Relaxed surfaces of CsIn2Te4 (P-1)

Miller indices refer to the conventional cell with roughly a = 8.2 Å, b = 7.2 Å, c = 10.4 Å, alpha = 76.0°, beta = 88.3°, gamma = 104.7°. A slab's termination, or an adsorbate's site, needn't be the most stable one. Unless it was free, the lattice is the bulk crystal's, which may come from another functional.

A (101) slab (4 Cs, 8 In and 16 Te atoms), relaxed in r2SCAN+rVV10:
28
Lattice="7.2496 0 0 2.6729 12.161 0 0 0 27.2091" pbc="T T F"
Te 1.21 3.987 8.189
Cs 5.939 1.006 8.39
Te 8.645 9.245 8.696
Te 4.854 7.054 8.949
Te 5.05 12.054 9.806
In 2.957 5.142 10.022
In 6.708 5.121 10.025
In 3.184 10.14 10.631
In 6.884 10.118 10.654
Te 4.817 3.398 11.204
Te 5.026 8.109 11.583
Te 8.457 6.25 11.895
Te 8.688 11.193 12.529
Cs 0.989 2.265 12.638
Cs 3.756 5.426 14.572
Te 5.98 8.659 14.68
Te 3.538 1.441 15.315
Te 9.642 11.743 15.626
Te 7.178 4.293 16.005
In 4.234 9.712 16.578
In 7.784 9.735 16.555
In 1.789 2.549 17.187
In 5.287 2.57 17.184
Te 2.368 7.799 17.403
Te 7.141 0.637 18.26
Te 6.022 10.607 18.513
Cs 6.056 6.686 18.819
Te 3.535 3.705 19.02

A (001) slab (4 Cs, 8 In and 16 Te atoms), relaxed in r2SCAN+rVV10:
28
Lattice="7.2496 0 0 -2.0722 7.8784 0 0 0 34.9645" pbc="T T F"
Te 0.082 1.537 8.367
Cs -1.152 5.449 8.422
In 5.422 1.43 10.402
Te 1.607 7.122 10.385
In 1.946 1.426 10.455
Te 3.689 3.586 10.667
Te 5.09 6.398 12.206
Te 0.042 1.3 12.648
Te 1.431 4.073 14.279
In -0.301 6.237 14.429
In 3.199 6.219 14.391
Te 3.547 0.522 14.577
Te 5.059 6.091 16.49
Cs 6.307 2.222 16.714
Cs 1.374 6.636 18.251
Te 2.623 2.767 18.474
Te 6.207 0.458 20.387
In 0.733 2.62 20.536
In 4.482 2.639 20.573
Te -0.999 4.785 20.685
Te 0.39 7.557 22.316
Te 2.592 2.459 22.759
Te 3.993 5.272 24.298
In -1.514 7.432 24.51
Te 6.075 1.736 24.579
In 2.26 7.427 24.562
Cs 1.585 3.409 26.543
Te 0.351 7.32 26.597

A (100) slab (4 Cs, 8 In and 16 Te atoms), relaxed in r2SCAN+rVV10 with the first 12 atoms held:
28
Lattice="7.2496 0 0 -2.5044 10.0621 0 0 0 32.0221" pbc="T T F"
Te 4.833 9.627 13.443
In 1.957 1.728 13.844
In 5.474 1.76 13.851
Cs 3.77 5.575 13.953
Te 0.107 3.81 14.178
Te 3.721 1.495 15.991
Te -1.048 7.8 16.031
Te 2.566 5.485 17.844
Cs 6.153 3.721 18.069
In 4.449 7.535 18.171
In 0.716 7.567 18.178
Te 2.585 9.731 18.579
Te 1.092 8.328 8.193
Te 4.691 6.103 10.213
Cs 0.933 4.44 10.276
In -0.659 8.156 10.315
In 2.807 8.17 10.343
Te -0.027 0.286 10.732
Te 3.704 2.122 11.719
Te 1.07 7.901 12.518
Te 1.603 1.394 19.504
Te -1.031 7.173 20.303
Te 2.7 9.01 21.29
In -0.134 1.125 21.679
In 3.332 1.14 21.708
Cs 1.74 4.855 21.746
Te 5.232 3.193 21.81
Te 1.58 0.968 23.829

A (012) slab (10 Cs, 20 In and 40 Te atoms), relaxed in r2SCAN+rVV10:
70
Lattice="8.1464 0 0 -4.1484 15.1372 0 0 0 39.5852" pbc="T T F"
In 7.032 1.168 8.507
Te -0.868 3.779 8.529
Te 0.578 14.796 8.537
Cs 3.149 3.338 8.721
Te -3.386 14.604 9.707
Te 2.284 10.627 9.992
In 2.274 13.53 10.338
Te 4.964 10.412 10.652
Te 2.196 6.449 11.134
In 4.306 8.058 11.981
Cs -0.57 2.415 12.226
Te 3.574 2.054 12.494
Te 6.25 6.106 12.457
In 3.791 4.808 12.731
In 1.603 10.939 12.761
Te 1.756 13.684 13.11
Cs -2.337 13.56 13.323
Te -0.863 9.945 13.542
Te 3.31 9.319 14.415
Te 0.465 5.417 14.613
In 0.736 8.228 15.006
In 2.888 2.273 15.23
Te 3.167 5.113 15.556
Te 0.323 1.331 15.803
Te 4.485 0.651 16.832
Cs 1.367 12.085 16.828
Te -2.661 12.123 17.054
In -2.211 14.866 17.436
In -0.093 5.516 17.475
Te 0.335 8.293 17.768
Cs 4.387 8.357 18.142
Te 5.534 4.672 18.281
Te 1.558 3.939 19.105
Te 6.82 0.16 19.315
In 7.172 2.995 19.769
In -3.175 12.142 19.817
Te -2.822 14.977 20.27
Te 2.44 11.198 20.48
Te -1.536 10.466 21.305
Cs -0.389 6.78 21.443
Te 3.663 6.844 21.818
In 6.209 0.271 22.149
In 4.091 9.621 22.11
Te 6.659 3.015 22.531
Cs 2.631 3.052 22.758
Te -0.487 14.486 22.754
Te 3.675 13.806 23.782
Te 0.831 10.024 24.029
In 1.11 12.864 24.356
In 3.262 6.91 24.579
Te 3.533 9.72 24.972
Te 0.688 5.818 25.17
Te 4.861 5.192 26.043
Cs 6.335 1.578 26.262
Te 2.242 1.453 26.475
In 2.395 4.199 26.824
In 0.207 10.329 26.854
Te -2.252 9.031 27.128
Te 0.424 13.083 27.091
Cs 4.568 12.722 27.359
In -0.308 7.079 27.604
Te 1.802 8.689 28.451
Te -0.966 4.726 28.933
In 1.724 1.608 29.247
Te 1.714 4.511 29.594
Te 7.384 0.533 29.878
Cs 0.849 11.8 30.864
Te 3.42 0.341 31.048
Te 4.866 11.359 31.056
In -3.034 13.969 31.078

A (-112) slab (6 Cs, 12 In and 24 Te atoms), relaxed in r2SCAN+rVV10 with the first 16 atoms held:
42
Lattice="9.4273 0 0 3.6582 14.5546 0 0 0 28.0837" pbc="T T F"
Cs 6.824 8.849 11.557
Cs 11.707 10.102 12.359
In 5.1 4.013 12.887
Te 7.884 3.92 13.212
In 6.051 12.695 13.199
Te 3.961 6.53 13.356
Te 8.824 12.502 13.414
Te 1.209 0.708 13.787
Te 11.877 13.847 14.297
Te 4.261 2.053 14.669
Te 9.124 8.025 14.728
In 7.034 1.859 14.884
Te 5.202 10.635 14.872
In 7.985 10.542 15.196
Cs 1.378 4.452 15.725
Cs 6.261 5.706 16.527
Cs 7.707 14.226 8.553
Te 3.956 8.265 8.901
In 10.653 8.693 9.001
Te 9.186 10.854 9.153
Te 6.707 5.189 9.34
Te 1.265 2.42 9.615
Te 4.41 3.753 10.057
In 8.111 3.077 10.397
Te 9.831 6.501 10.504
Te 5.073 12.247 10.623
Te 6.985 0.546 10.725
In 3.152 6.274 10.676
In 0.304 0.2 10.987
In 12.782 14.355 17.097
In 9.934 8.281 17.408
Te 6.101 14.009 17.359
Te 8.013 2.308 17.461
Te 3.254 8.054 17.58
In 4.975 11.477 17.686
Te 8.675 10.802 18.027
Te 11.82 12.135 18.469
Te 6.378 9.365 18.743
Te 3.9 3.701 18.93
In 2.433 5.862 19.083
Te 9.129 6.29 19.183
Cs 5.379 0.329 19.531

A (-111) slab (6 Cs, 12 In and 24 Te atoms), relaxed in r2SCAN+rVV10:
42
Lattice="9.4273 0 0 -1.7878 10.9803 0 0 0 33.6579" pbc="T T F"
Te 4.018 6.241 8.496
Te 8.082 3.583 8.893
In 5.339 4.049 8.943
Te 1.527 0.66 10.366
Te 4.576 2.326 11.043
Cs 1.591 4.793 11.052
In 7.321 2.269 11.191
Te 6.783 10.631 11.435
Cs 6.285 6.474 11.721
Te 3.663 9.275 11.878
In 1.054 10.12 12.242
Te -0.035 7.798 13.4
Te 8.151 3.43 13.652
In 2.702 7.65 13.903
In 9.127 0.855 13.978
Te 2.526 0.955 14.52
Te 3.746 5.156 14.57
Te 6.491 10.583 16.32
Te 3.409 9.047 16.369
Cs 5.521 2.282 16.634
In -0.209 10.485 16.774
In 4.596 6.506 16.884
Cs 0.654 3.729 17.024
Te 7.324 6.408 17.338
Te 0.978 7.945 17.289
Te 2.429 0.855 19.088
Te 3.649 5.055 19.138
In 6.476 5.156 19.68
In 1.685 9.341 19.754
Te 7.452 2.581 20.006
Te 4.422 9.193 20.258
In 3.333 6.871 21.416
Te 0.724 7.716 21.78
Cs 7.53 10.517 21.937
Te 7.031 6.36 22.223
In 8.281 3.742 22.467
Cs 4.584 1.218 22.606
Te 1.599 3.685 22.615
Te 4.648 5.351 23.292
In 0.836 1.962 24.715
Te 7.52 2.428 24.765
Te 0.37 10.75 25.162

A (01-2) slab (8 Cs, 16 In and 32 Te atoms), relaxed in r2SCAN+rVV10 with the first 28 atoms held:
56
Lattice="8.1464 0 0 -3.3784 19.4668 0 0 0 29.1456" pbc="T T F"
In 2.478 14.142 11.797
In -0.817 7.007 11.964
Te -0.053 15.096 12.434
Cs 0.309 0.465 12.516
Te 4.369 0.165 12.674
Te 4.794 7.877 12.724
Te 5.779 12.556 12.736
Te 3.138 11.493 12.803
Te 4.122 16.172 12.814
Te -0.221 4.418 12.865
Cs 3.839 4.117 13.023
Te 0.823 8.953 13.104
In 1.587 17.042 13.575
In -1.708 9.907 13.742
In 4.012 0.687 15.404
In 5.486 13.019 15.571
Te 1.481 1.642 16.041
Cs 6.611 6.477 16.123
Te 2.525 6.177 16.281
Te 2.95 13.889 16.331
Te 3.935 18.568 16.343
Te 5.657 2.717 16.421
Te 1.294 17.506 16.409
Te 6.082 10.43 16.472
Cs 1.995 10.129 16.629
Te -1.021 14.965 16.711
In 3.121 3.587 17.182
In 4.595 15.919 17.349
In 1.035 0.79 8.704
Te 6.687 1.943 8.94
Te -1.849 17.691 8.906
Te 1.811 9.052 9.043
Te 2.76 13.77 9.029
Cs -1.377 13.968 8.974
Te 5 5.457 9.11
Te -0.557 6.544 9.146
Te 5.956 10.245 9.351
Cs 2.177 17.697 9.445
Te 2.665 2.845 9.581
In 4.266 8.046 9.726
In 3.376 11.196 9.832
In 0.146 3.915 10.123
In 2.158 6.68 19.023
In 3.696 18.865 19.314
In 6.185 2.548 19.42
Te -0.36 7.75 19.565
Cs 4.896 12.364 19.701
Te 4.495 0.35 19.795
Te 2.861 4.05 20
Te 5.45 5.137 20.036
Te 0.493 1.542 20.103
Te 4.313 16.291 20.117
Te 3.764 8.652 20.205
Te 0.774 12.37 20.239
Cs 0.302 16.093 20.171
In 1.269 9.804 20.441

A (11-1) slab (6 Cs, 12 In and 24 Te atoms), relaxed in r2SCAN+rVV10 with the first 14 atoms held:
42
Lattice="12.2052 0 0 -6.8178 12.2436 0 0 0 27.134" pbc="T T F"
Te 1.561 3.888 12.021
Cs -3.314 6.841 12.018
In 4.292 4.23 12.411
Te 2.182 11.648 12.533
Te 5.839 1.803 12.827
In 4.911 12.117 12.846
Te 6.408 9.765 13.16
Te 0.111 7.863 13.974
Te 7.497 3.582 14.307
In 1.608 5.511 14.288
Te 4.337 5.981 14.601
In 9.045 1.154 14.723
Te -0.43 1.496 15.113
Cs -2.373 10.787 15.116
Te 6.746 0.806 8.386
Te 1.236 9.023 8.357
Te -3.646 9.265 8.512
Cs 0.14 5.346 8.609
Te 4.337 11.053 8.959
In -1.061 10.249 9.09
In 9.133 0.456 9.777
Te 5.6 5.323 10.199
Te 0.696 0.619 10.289
In 6.902 2.889 10.308
Te 9.682 3.124 10.501
In -4.365 10.62 10.842
Cs 3.248 8.132 11.379
Te -1.739 10.961 11.7
Te 8.258 6.667 15.434
Cs 3.27 9.496 15.755
In -1.321 7.008 16.292
Te 3.654 2.261 16.633
In 6.434 2.495 16.826
Te 0.436 4.766 16.845
Te 7.737 0.062 16.935
In 4.203 4.928 17.357
In 7.579 7.379 18.044
Te 2.181 6.575 18.175
Cs 0.992 0.039 18.525
Te -2.04 8.363 18.622
Te 6.591 4.579 18.748
Te 5.283 8.605 18.777

A (1-11) slab (6 Cs, 12 In and 24 Te atoms), relaxed in r2SCAN+rVV10 with the first 14 atoms held:
42
Lattice="9.4273 0 0 -3.2524 12.58 0 0 0 29.6899" pbc="T T F"
Cs -0.086 9.49 13.013
In 3.636 6.621 13.142
Te 2.773 3.844 13.165
Te 6.419 6.934 13.269
In 6.374 2.628 14.19
Te 2.214 12.553 14.176
Te -0.28 2.82 14.406
Te 2.796 8.18 15.284
In 5.57 8.373 15.5
Te 6.478 11.027 15.514
Te 5.525 4.066 16.42
In -1.119 4.379 16.548
Te -0.256 7.157 16.525
Cs 2.603 1.51 16.677
Te 5.96 11.981 8.114
Cs 5.335 5.787 8.442
Te 2.734 3.126 8.665
In 0.51 1.655 9.485
Te 1.299 11.461 9.573
In -1.472 10.974 9.774
Te 8.316 3.805 10.261
Te 7.209 8.336 10.353
In 1.523 4.726 10.594
Te 2.407 7.346 10.724
In 4.221 0.624 11.698
Te 5.181 3.386 11.7
Cs 4.423 10.556 11.724
Te 1.396 0.337 11.963
Te 1.121 10.663 17.727
Cs 7.521 0.444 17.966
Te 6.763 7.614 17.99
In -1.705 10.376 17.992
Te 0.109 3.654 18.966
In 0.994 6.275 19.096
Te 4.736 2.665 19.337
Te 3.628 7.196 19.429
In 3.988 0.027 19.916
Te -2.035 12.12 20.117
In 2.007 9.345 20.205
Te -0.218 7.874 21.025
Cs 6.609 5.213 21.248
Te 2.732 11.599 21.576

A (-211) slab (8 Cs, 16 In and 32 Te atoms), relaxed in r2SCAN+rVV10 with the first 20 atoms held:
56
Lattice="11.1249 0 0 4.6072 13.974 0 0 0 30.8136" pbc="T T F"
Te 5.007 8.452 12.474
Cs 2.898 1.22 12.605
In 13.475 7.583 12.668
In 11.945 4.958 14.439
Te 9.191 4.098 14.538
Cs 5.073 5.018 14.53
In 10.228 12.629 14.467
Te 7.571 11.76 14.661
Te 6.031 1.316 15.247
Te 12.487 7.566 15.265
Te 8.123 7.219 15.549
Te 14.579 13.468 15.566
Te 1.914 3.025 16.153
In 10.382 2.156 16.347
Cs 4.413 9.766 16.284
Te 11.419 10.687 16.276
In 8.665 9.826 16.375
In 7.136 7.201 18.146
Cs 6.588 13.565 18.209
Te 4.479 6.332 18.34
Te 5.211 10.318 8.238
Te 10.226 3.559 8.365
Te 12.891 7.619 8.554
Te 3.655 0.068 9.036
Cs 5.644 6.483 9.142
In 5.951 12.862 9.177
In 11.211 5.733 9.71
In 8.628 3.863 10.597
Te 12.344 9.345 10.648
In 3.947 10.374 10.695
Te 6.004 3.066 10.938
Cs 8.389 10.41 10.944
Te 9.082 6.574 11.304
Te 4.309 13.02 11.431
Te 1.999 4.898 11.842
Te 11.407 12.52 11.973
Te 9.879 2.134 12.615
In 7.155 1.207 12.701
In 13.455 13.577 18.113
Te 10.731 12.65 18.198
Te 9.203 2.265 18.841
Te 7.486 9.887 18.972
Te 5.177 1.765 19.382
Te 11.529 8.211 19.509
Cs 12.221 4.374 19.87
Te 14.607 11.718 19.876
In 5.538 4.41 20.119
Te 8.266 5.44 20.166
In 11.983 10.921 20.217
In 9.399 9.052 21.103
In 3.535 1.922 21.636
Cs 3.841 8.301 21.672
Te 1.223 0.742 21.777
Te 7.72 7.166 22.259
Te 10.384 11.226 22.448
Te 4.274 4.467 22.576

A (010) slab (6 Cs, 12 In and 24 Te atoms), relaxed in r2SCAN+rVV10:
42
Lattice="8.1464 0 0 0.3098 10.3645 0 0 0 36.0114" pbc="T T F"
Te 2.39 7.826 8.148
Cs 8.254 4.238 9.162
Te 6.313 10.27 9.499
In 0.739 9.248 9.836
Te 4.25 4.256 10.166
In 3.308 6.811 10.563
Te 1.607 1.069 11.168
In 7.014 1.146 11.737
Te 0.637 7.114 11.894
Te 4.758 7.979 12.68
Te 6.105 3.619 12.777
Cs 2.093 3.941 13.523
In 2.313 8.155 13.921
Te 7.044 9.918 14.208
Te 1.209 0.332 15.006
In 5.981 2.145 15.25
Cs 6.019 6.409 16.022
Te 1.986 6.659 16.28
Te 3.563 2.298 16.573
Te 7.763 3.007 17.267
In 1.296 9.14 17.399
In 5.316 3.031 18.613
Te 6.996 9.165 18.744
Te 3.049 9.874 19.438
Te 4.626 5.512 19.731
Cs 0.593 5.762 19.99
In 0.631 10.027 20.761
Te 5.093 1.475 21.006
Te 7.714 2.253 21.804
In 4.299 4.016 22.09
Cs 4.519 8.231 22.489
Te 0.507 8.552 23.235
Te 1.854 4.193 23.331
Te 5.975 5.058 24.117
In 7.434 0.661 24.274
Te 4.696 0.738 24.843
In 3.305 5.36 25.448
Te 2.362 7.915 25.845
In 5.874 2.923 26.175
Te 0.299 1.901 26.513
Cs 6.505 7.934 26.849
Te 4.222 4.345 27.863

A (-212) slab (8 Cs, 16 In and 32 Te atoms), relaxed in r2SCAN+rVV10 with the first 24 atoms held:
56
Lattice="13.3764 0 0 -5.6184 13.599 0 0 0 29.8879" pbc="T T F"
Te 9.375 0.133 12.637
Te 10.063 4.346 12.594
Cs -2.085 12.639 12.849
Te 0.985 5.76 13.052
In 8.443 6.55 13.207
In 2.392 8.135 13.537
Te -3.527 8.925 13.692
Cs -0.457 2.046 13.895
Te 7.078 0.953 14.107
Te 0.771 10.339 14.15
Te 4.039 2.543 14.479
In 8.534 3.373 14.71
In 2.535 4.784 15.177
Te 7.03 5.614 15.409
Te 4.679 11.417 15.738
Te 3.991 7.203 15.781
Cs -1.851 6.111 15.993
Te -4.399 12.831 16.196
In 8.677 0.022 16.351
In 2.626 1.607 16.681
Te 10.084 2.397 16.836
Cs 7.535 9.117 17.039
Te 1.006 3.811 17.294
Te 1.694 8.024 17.251
Te 9.945 1.867 8.613
Te 9.167 6.668 9.171
Te -3.635 10.918 9.394
In 8.829 4.004 9.914
Te 0.746 12.141 9.905
Cs 3.418 5.199 10.036
In 7.871 0.832 10.129
In -4.949 13.199 10.301
Te 1.526 2.051 10.632
Te 6.366 3.107 10.803
Te 7.027 7.359 10.793
Cs -0.847 8.577 10.878
Te 3.826 8.988 11.328
In 8.295 9.871 11.523
In 2.336 11.276 12.024
Te 6.72 12.066 12.176
Te -1.27 9.69 17.712
In 3.115 10.48 17.863
In -2.844 11.885 18.365
Te 1.624 12.768 18.56
Cs 6.297 13.179 19.01
Te 4.042 0.797 19.095
Te 4.703 5.05 19.084
Te 9.543 6.106 19.256
In -2.977 8.557 19.587
In 3.198 7.325 19.759
Cs 7.651 2.958 19.852
In 2.24 4.153 19.974
Te 4.705 9.615 19.982
Te -4.291 10.838 20.494
Te 1.902 1.489 20.717
Te 1.123 6.29 21.275
